Relaxed surfaces of Sc2Ti2O7 (Fd-3m)

Miller indices refer to the conventional cell with roughly a = 9.8 Å. A slab's termination, or an adsorbate's site, needn't be the most stable one. Unless it was free, the lattice is the bulk crystal's, which may come from another functional.

A (310) slab (154 O, 44 Sc and 44 Ti atoms), relaxed in r2SCAN+rVV10 with the first 98 atoms held:
242
Lattice="9.7722 0 0 0 15.4512 0 0 0 31.8963" pbc="T T F"
Ti 2.443 0.773 12.858
Sc 7.329 0.773 12.858
O 0.856 4.635 12.858
O 3.665 4.635 12.858
O 6.473 4.635 12.858
Ti 2.443 8.498 12.858
Sc 7.329 8.498 12.858
O 1.222 12.361 12.858
O 4.03 12.361 12.858
O 8.185 12.361 12.858
O 1.222 7.069 13.284
O 3.665 14.794 13.284
O 8.551 6.606 13.515
O 6.108 14.332 13.515
Ti 0 3.09 13.63
Sc 4.886 3.09 13.63
Sc 0 10.816 13.63
Ti 4.886 10.816 13.63
O 3.665 7.3 13.746
O 1.222 15.026 13.746
O 6.108 6.837 13.977
O 8.551 14.563 13.977
O 3.299 1.545 14.403
O 6.108 1.545 14.403
O 8.916 1.545 14.403
Sc 2.443 5.408 14.403
Ti 7.329 5.408 14.403
O 1.587 9.271 14.403
O 5.742 9.271 14.403
O 8.551 9.271 14.403
Sc 2.443 13.133 14.403
Ti 7.329 13.133 14.403
O 8.551 3.978 14.829
O 6.108 11.704 14.829
O 1.222 3.516 15.06
O 3.665 11.241 15.06
Ti 0 0 15.176
Sc 4.886 0 15.176
Sc 0 7.726 15.176
Ti 4.886 7.726 15.176
O 6.108 4.21 15.291
O 8.551 11.935 15.291
O 3.665 3.747 15.523
O 1.222 11.473 15.523
Ti 2.443 2.318 15.948
Sc 7.329 2.318 15.948
O 1.222 6.18 15.948
O 4.03 6.18 15.948
O 8.185 6.18 15.948
Ti 2.443 10.043 15.948
Sc 7.329 10.043 15.948
O 0.856 13.906 15.948
O 3.665 13.906 15.948
O 6.473 13.906 15.948
O 1.222 0.888 16.374
O 3.665 8.614 16.374
O 8.551 0.426 16.605
O 6.108 8.151 16.605
Sc 0 4.635 16.721
Ti 4.886 4.635 16.721
Ti 0 12.361 16.721
Sc 4.886 12.361 16.721
O 3.665 1.12 16.836
O 1.222 8.845 16.836
O 6.108 0.657 17.068
O 8.551 8.382 17.068
O 1.587 3.09 17.493
O 5.742 3.09 17.493
O 8.551 3.09 17.493
Sc 2.443 6.953 17.493
Ti 7.329 6.953 17.493
O 3.299 10.816 17.493
O 6.108 10.816 17.493
O 8.916 10.816 17.493
Sc 2.443 14.679 17.493
Ti 7.329 14.679 17.493
O 6.108 5.524 17.919
O 8.551 13.249 17.919
O 3.665 5.061 18.15
O 1.222 12.787 18.15
Sc 0 1.545 18.266
Ti 4.886 1.545 18.266
Ti 0 9.271 18.266
Sc 4.886 9.271 18.266
O 8.551 5.755 18.381
O 6.108 13.48 18.381
O 1.222 5.292 18.613
O 3.665 13.018 18.613
O 1.222 0 19.038
O 4.03 0 19.038
O 8.185 0 19.038
Ti 2.443 3.863 19.038
Sc 7.329 3.863 19.038
O 0.856 7.726 19.038
O 3.665 7.726 19.038
O 6.473 7.726 19.038
Ti 2.443 11.588 19.038
Sc 7.329 11.588 19.038
O 8.522 0.573 7.23
O 8.004 11.055 7.21
Ti 0.167 14.986 7.199
O 6.57 3.086 7.333
O 3.649 3.158 7.257
O 1.018 10.695 7.319
O 9.63 13.382 7.709
O 5.244 5.628 7.791
O 7.261 7.985 7.989
Ti 5.084 3.904 8.118
O 1.391 0.301 8.244
Ti 7.599 1.938 8.206
Ti 7.188 9.792 8.206
O 1.272 6.175 8.331
Ti 9.511 11.479 8.265
O 3.052 13.232 8.306
O 6.066 13.673 8.526
Sc 2.76 2.038 8.565
Sc 9.333 7.484 8.599
Sc 2.349 9.899 8.623
O 8.403 5.805 8.696
O 3.743 8.275 8.849
Sc 6.466 6.369 9.126
O 8.744 9.688 9.163
Sc 4.788 12.463 9.246
O 6.522 1.081 9.307
O 8.81 2.732 9.311
O 5.948 10.475 9.309
Sc 0.127 4.662 9.394
O 1.28 8.417 9.433
O 3.695 0.483 9.488
Ti 2.652 6.875 9.498
Ti 2.433 14.374 9.498
O 4.223 3.009 9.684
O 0.949 10.93 9.803
O 1.506 3.015 9.853
O 6.356 4.409 9.884
Sc 7.104 14.33 9.928
O 3.541 10.812 9.982
O 8.342 12.347 9.979
O 3.91 5.616 10.255
O 1.116 13.368 10.386
Ti 4.935 1.42 10.554
O 1.426 5.68 10.719
Sc 4.727 9.267 10.699
Ti 0.128 9.386 10.705
O 3.648 13.534 10.694
Sc 0.142 1.645 10.861
O 9.19 7.625 10.889
Sc 2.843 4.036 11.073
O 8.709 4.947 11.133
O 6.038 7.588 11.14
O 6.079 12.806 11.066
O 1.581 0.16 11.217
Sc 2.239 11.839 11.178
O 3.188 7.75 11.275
Ti 7.469 11.556 11.347
O 5.755 15.328 11.292
O 8.596 15.404 11.257
Ti 7.218 3.827 11.359
O 3.701 1.959 11.926
O 6.127 2.319 11.865
O 8.584 10.007 11.924
O 1.315 9.856 12.018
O 8.559 2.557 12.117
Ti 0.073 6.134 12.061
Sc 4.697 6.384 12.134
O 6.128 10.289 12.062
Sc 0.213 14.123 12.076
Ti 4.854 13.874 12.168
O 1.208 2.132 12.62
O 3.784 9.756 12.604
O 3.784 2.605 19.292
O 1.208 10.229 19.276
Ti 4.854 13.938 19.729
O 6.128 2.072 19.835
Sc 4.697 5.977 19.763
Ti 0.073 6.227 19.836
O 8.559 9.804 19.779
Sc 0.213 13.689 19.82
O 1.315 2.505 19.878
O 8.584 2.353 19.972
O 6.127 10.042 20.031
O 3.701 10.402 19.97
Ti 7.469 0.805 20.55
Ti 7.218 8.534 20.537
O 3.188 4.611 20.622
O 8.596 12.408 20.639
O 5.755 12.484 20.604
Sc 2.239 0.522 20.718
O 1.581 12.201 20.68
O 6.038 4.772 20.756
O 8.709 7.414 20.763
Sc 2.843 8.325 20.823
O 6.079 15.006 20.83
O 9.19 4.736 21.008
Sc 0.142 10.716 21.035
Ti 0.128 2.975 21.191
Sc 4.727 3.094 21.198
O 1.426 6.681 21.177
O 3.648 14.278 21.203
Ti 4.935 10.941 21.342
O 1.116 14.444 21.511
O 3.91 6.745 21.641
O 8.342 0.014 21.918
O 3.541 1.549 21.915
O 6.356 7.952 22.012
O 1.506 9.346 22.044
Sc 7.104 13.482 21.968
O 0.949 1.431 22.093
O 4.223 9.352 22.212
Ti 2.652 5.486 22.398
O 3.695 11.878 22.408
Ti 2.433 13.438 22.398
O 1.28 3.944 22.464
Sc 0.127 7.699 22.502
O 5.948 1.885 22.588
O 8.81 9.629 22.585
O 6.522 11.28 22.589
O 8.744 2.673 22.734
Sc 4.788 15.349 22.65
Sc 6.466 5.992 22.77
O 3.743 4.086 23.047
O 8.403 6.556 23.2
Sc 2.349 2.462 23.274
Sc 9.333 4.877 23.298
Sc 2.76 10.323 23.332
O 6.066 14.14 23.37
Ti 9.511 0.882 23.631
O 1.272 6.186 23.565
O 3.052 14.58 23.59
Ti 7.188 2.568 23.69
Ti 7.599 10.423 23.69
O 1.391 12.06 23.653
Ti 5.084 8.457 23.778
O 7.261 4.376 23.908
O 5.244 6.733 24.105
O 9.63 14.43 24.187
O 1.018 1.666 24.577
O 3.649 9.203 24.639
O 6.57 9.274 24.564
O 8.004 1.306 24.686
O 8.522 11.788 24.667
Ti 0.167 12.826 24.698

A (110) slab (42 O, 12 Sc and 12 Ti atoms), relaxed in r2SCAN+rVV10 with the first 26 atoms held:
66
Lattice="6.91 0 0 0 9.7722 0 0 0 25.265" pbc="T T F"
Ti 1.727 2.443 10.905
Sc 5.182 2.443 10.905
Sc 1.727 7.329 10.905
Ti 5.182 7.329 10.905
O 0.259 3.665 11.164
O 3.196 3.665 11.164
O 3.714 6.108 11.164
O 6.651 6.108 11.164
Sc 0 0 12.632
Sc 3.455 0 12.632
O 5.182 1.222 12.632
O 1.727 1.587 12.632
O 5.182 4.03 12.632
Ti 0 4.886 12.632
Ti 3.455 4.886 12.632
O 1.727 5.742 12.632
O 5.182 8.185 12.632
O 1.727 8.551 12.632
O 0.259 3.665 14.101
O 3.196 3.665 14.101
O 3.714 6.108 14.101
O 6.651 6.108 14.101
Ti 1.727 2.443 14.36
Sc 5.182 2.443 14.36
Sc 1.727 7.329 14.36
Ti 5.182 7.329 14.36
Ti 1.727 2.409 7.531
O 3.517 8.524 7.655
O 6.848 8.524 7.655
O 0.364 1.422 7.756
O 3.091 1.422 7.756
Sc 1.727 7.772 7.839
O 1.727 3.637 8.873
Ti 3.541 9.708 9.026
Ti 6.824 9.708 9.026
O 1.727 6.211 9.138
O 5.182 6.277 9.16
O 5.182 0.688 9.298
O 5.182 3.704 9.333
O 1.727 9.007 9.374
Sc 3.608 4.961 9.494
Sc 6.757 4.961 9.494
O 0.296 1.281 10.589
O 3.159 1.281 10.589
O 3.729 8.531 10.637
O 6.636 8.531 10.637
O 3.729 8.531 14.628
O 6.636 8.531 14.628
O 0.296 1.281 14.676
O 3.159 1.281 14.676
Sc 3.608 4.961 15.771
Sc 6.757 4.961 15.771
O 5.182 3.704 15.932
O 1.727 9.007 15.891
O 5.182 0.688 15.966
O 1.727 6.211 16.127
O 5.182 6.277 16.105
Ti 3.541 9.708 16.239
Ti 6.824 9.708 16.239
O 1.727 3.637 16.392
Sc 1.727 7.772 17.426
O 0.364 1.422 17.509
O 3.091 1.422 17.509
O 3.517 8.524 17.61
O 6.848 8.524 17.61
Ti 1.727 2.409 17.734

A (110) slab (70 O, 20 Sc and 20 Ti atoms), relaxed in r2SCAN+rVV10 with the first 34 atoms held:
110
Lattice="6.91 0 0 0 9.7722 0 0 0 32.1749" pbc="T T F"
O 0.259 3.665 14.101
O 3.196 3.665 14.101
O 3.714 6.108 14.101
O 6.651 6.108 14.101
Ti 1.727 2.443 14.36
Sc 5.182 2.443 14.36
Sc 1.727 7.329 14.36
Ti 5.182 7.329 14.36
O 0.259 1.222 14.619
O 3.196 1.222 14.619
O 3.714 8.551 14.619
O 6.651 8.551 14.619
Ti 0 0 16.087
Ti 3.455 0 16.087
O 5.182 0.856 16.087
O 1.727 3.299 16.087
O 5.182 3.665 16.087
Sc 0 4.886 16.087
Sc 3.455 4.886 16.087
O 1.727 6.108 16.087
O 5.182 6.473 16.087
O 1.727 8.916 16.087
O 0.259 1.222 17.556
O 3.196 1.222 17.556
O 3.714 8.551 17.556
O 6.651 8.551 17.556
Ti 1.727 2.443 17.815
Sc 5.182 2.443 17.815
Sc 1.727 7.329 17.815
Ti 5.182 7.329 17.815
O 0.259 3.665 18.074
O 3.196 3.665 18.074
O 3.714 6.108 18.074
O 6.651 6.108 18.074
Ti 1.727 2.488 7.402
O 0.345 1.476 7.565
O 3.11 1.476 7.565
O 3.488 8.51 7.579
O 6.877 8.51 7.579
Sc 1.727 7.723 7.859
O 1.727 3.85 8.562
Ti 3.47 0.025 8.84
Ti 6.895 0.025 8.84
O 5.182 0.595 9.147
O 5.182 6.408 9.141
O 1.727 6.297 9.265
O 1.727 9.104 9.282
O 5.182 3.796 9.376
Sc 3.559 5.027 9.575
Sc 6.806 5.027 9.575
O 0.262 1.482 10.281
O 3.193 1.482 10.281
Sc 5.182 2.194 10.557
Ti 5.182 7.51 10.654
O 3.692 8.692 10.656
O 6.673 8.692 10.656
Ti 1.727 2.355 10.947
Sc 1.727 7.384 11.05
O 0.447 3.831 11.14
O 3.008 3.831 11.14
O 3.759 6.236 11.246
O 6.606 6.236 11.246
O 5.182 1.225 12.574
O 1.727 1.556 12.567
O 5.182 4.125 12.624
Ti 3.465 4.908 12.633
Ti 6.9 4.908 12.633
O 5.182 8.225 12.632
O 1.727 5.865 12.663
O 1.727 8.6 12.717
Sc 3.562 9.641 12.699
Sc 6.803 9.641 12.699
Ti 3.465 4.908 19.542
Ti 6.9 4.908 19.542
O 1.727 5.865 19.512
O 5.182 8.225 19.543
O 1.727 8.6 19.458
Sc 3.562 9.641 19.476
Sc 6.803 9.641 19.476
O 5.182 1.225 19.601
O 1.727 1.556 19.608
O 5.182 4.125 19.551
O 3.759 6.236 20.929
O 6.606 6.236 20.929
O 0.447 3.831 21.035
O 3.008 3.831 21.035
Sc 1.727 7.384 21.125
Ti 1.727 2.355 21.228
Ti 5.182 7.51 21.521
O 3.692 8.692 21.519
O 6.673 8.692 21.519
Sc 5.182 2.194 21.618
O 0.262 1.482 21.894
O 3.193 1.482 21.894
Sc 3.559 5.027 22.6
Sc 6.806 5.027 22.6
O 5.182 3.796 22.799
O 1.727 6.297 22.91
O 1.727 9.104 22.893
O 5.182 0.595 23.028
O 5.182 6.408 23.034
Ti 3.47 0.025 23.335
Ti 6.895 0.025 23.335
O 1.727 3.85 23.613
Sc 1.727 7.723 24.316
O 0.345 1.476 24.609
O 3.11 1.476 24.609
O 3.488 8.51 24.596
O 6.877 8.51 24.596
Ti 1.727 2.488 24.773
